Relaxed structures from a DFT study of N on O's site in amorphous InGaZnO4 of low density (4.75 g/cm³)

They can include metastable forms and reference structures, such as a clean host or a free molecule. Learned potentials proposed many of the starting structures, and made any amorphous part.

A periodic cell (Ga24In24NO95Zn24, charge -1), relaxed in HSE06:
168
Lattice="13.7055 0 0 0 13.7055 0 0 0 13.7055" pbc="T T T"
Zn 12.081 11.404 0.035
O 2.184 12.74 0.011
In 6.969 1.526 0.103
O 7.515 8.211 0.179
Zn 1.095 10.955 0.209
O 13.092 1.035 0.364
Ga 7.577 6.346 0.381
Ga 3.118 8.343 0.392
O 4.846 8.054 0.708
O 10.317 11.53 0.725
Ga 10.355 7.496 0.845
In 4.009 11.462 0.831
O 8.576 0.499 0.937
N 6.223 5.213 0.933
O 11.797 6.317 0.949
Zn 3.752 2.019 1.005
In 10.29 4.408 1.104
In 0.053 6.91 1.125
O 5.904 10.679 1.062
O 9.184 6.137 1.24
O 2.487 9.996 1.153
O 2.119 7.145 1.318
In 1.012 0.166 1.381
O 5.565 2.142 1.396
O 13.494 12.045 1.374
Ga 6.401 8.93 1.548
Zn 12.215 1.952 1.748
O 8.751 3.118 1.902
Zn 5.04 6.398 1.869
O 2.229 1.721 2.072
Zn 6.705 3.784 2.086
O 10.588 8.679 2.17
O 11.802 3.707 2.265
O 13.472 8.666 2.273
In 9.726 10.553 2.369
Ga 9.152 1.434 2.507
O 7.849 9.747 2.576
O 3.869 12.361 2.687
O 10.881 0.917 2.805
O 0.577 5.697 2.823
Zn 1.564 9.167 2.858
O 3.798 5.415 3.027
O 5.998 7.782 3.023
Ga 2.284 6.364 3.071
Ga 12.018 8.745 3.381
In 13.26 11.813 3.433
O 1.19 13.383 3.483
O 13.317 1.896 3.567
In 13.306 4.117 3.662
O 11.589 10.587 3.662
Ga 2.464 12.067 3.842
O 6.334 3.792 3.942
O 1.248 10.738 3.932
O 2.47 7.936 3.985
In 1.729 1.658 4.088
O 8.418 1.143 4.202
O 9.04 11.539 4.151
Zn 5.068 12.759 4.192
Ga 7.563 10.311 4.264
Ga 11.897 0.996 4.381
Zn 4.879 4.861 4.492
O 1.353 3.586 4.742
Ga 5.934 7.883 4.831
O 12.26 12.971 4.822
O 5.802 0.721 4.941
O 6.496 11.686 4.867
O 11.867 8.046 4.998
Zn 10.755 11.757 5.091
In 7.238 2.61 5.223
O 12.154 4.903 5.188
O 3.363 12.492 5.345
In 7.933 13.145 5.28
O 7.31 9.005 5.484
O 5.763 6.269 5.692
O 4.667 8.925 5.681
O 2.928 1.786 5.928
O 11.381 1.802 5.935
In 10.71 3.786 6.048
In 12.895 6.708 6.02
In 2.732 8.313 6.047
O 3.874 4.473 6.161
O 1.204 6.865 6.227
Ga 4.676 1.183 6.294
Ga 2.307 3.591 6.303
O 8.721 3.433 6.429
O 9.79 12.675 6.501
Zn 6.006 9.92 6.751
Ga 3.079 11.631 6.943
O 5.956 2.436 7.016
Ga 4.659 5.878 7.096
O 2.062 10.036 7.054
Zn 10.796 0.494 7.307
O 7.288 13.388 7.342
O 4.728 11.156 7.518
O 4.492 0.087 7.736
O 3.42 7.049 7.716
O 1.409 4.091 7.806
O 10.69 4.787 7.862
Zn 8.745 11.978 7.957
O 13.063 6.467 8.087
O 7.201 10.791 8.132
Zn 7.578 1.38 8.159
In 1.489 6.177 8.202
Ga 5.881 12.398 8.153
O 1.97 12.458 8.209
O 9.502 1.518 8.376
Zn 9.3 3.559 8.425
Ga 5.408 3.207 8.637
O 5.238 5.029 8.657
In 2.76 0.657 8.761
O 0.824 1.333 8.913
In 1.55 10.494 9.049
O 11.642 13.482 9.048
Zn 0.282 3.126 9.066
Ga 11.85 5.541 9.069
O 3.909 2.412 9.348
Zn 13.615 13.468 9.549
O 6.852 2.501 9.592
O 9.228 11.706 9.789
Zn 7.829 10.234 9.914
O 13.407 11.439 9.913
O 12.643 4.12 9.969
O 5.963 12.693 9.983
Zn 10.268 0.944 10.07
O 3.339 10.603 10.054
O 2.154 6.071 10.175
O 0.742 8.879 10.175
In 11.22 11.736 10.16
O 9.45 3.568 10.32
In 4.17 5.733 10.363
O 8.684 8.518 10.4
O 11.259 6.64 10.451
O 11.448 9.704 10.694
O 3.219 0.111 10.792
O 5.169 7.433 10.841
Zn 4.221 12.155 10.806
Ga 8.057 2.688 11.03
Ga 10.364 8.218 10.953
Ga 13.254 9.892 11.074
O 8.563 0.82 11.198
Zn 11.211 3.462 11.194
Ga 7.041 13.449 11.219
In 4.302 9.288 11.258
O 6.435 9.783 11.313
In 4.345 2.075 11.381
Zn 1.388 7.396 11.397
O 11.435 1.592 11.453
O 0.407 0.105 11.567
O 4.726 4.126 11.551
In 7.124 7.821 11.643
O 5.842 0.809 12.181
O 7.549 5.956 12.239
O 11.353 12.708 12.247
Ga 2.102 0.234 12.251
O 2.742 8.451 12.337
Ga 12.542 0.544 12.377
In 11.905 6.131 12.426
O 4.455 11.239 12.523
O 7.688 12.267 12.476
O 7.47 3.126 12.656
O 0.098 6.807 12.714
Zn 6.114 4.605 12.79
O 10.565 7.822 12.757
O 13.39 10.347 12.822
O 2.957 1.744 12.928
O 11.076 4.322 12.89
Zn 6.435 10.877 12.929
In 9.449 12.944 13.215
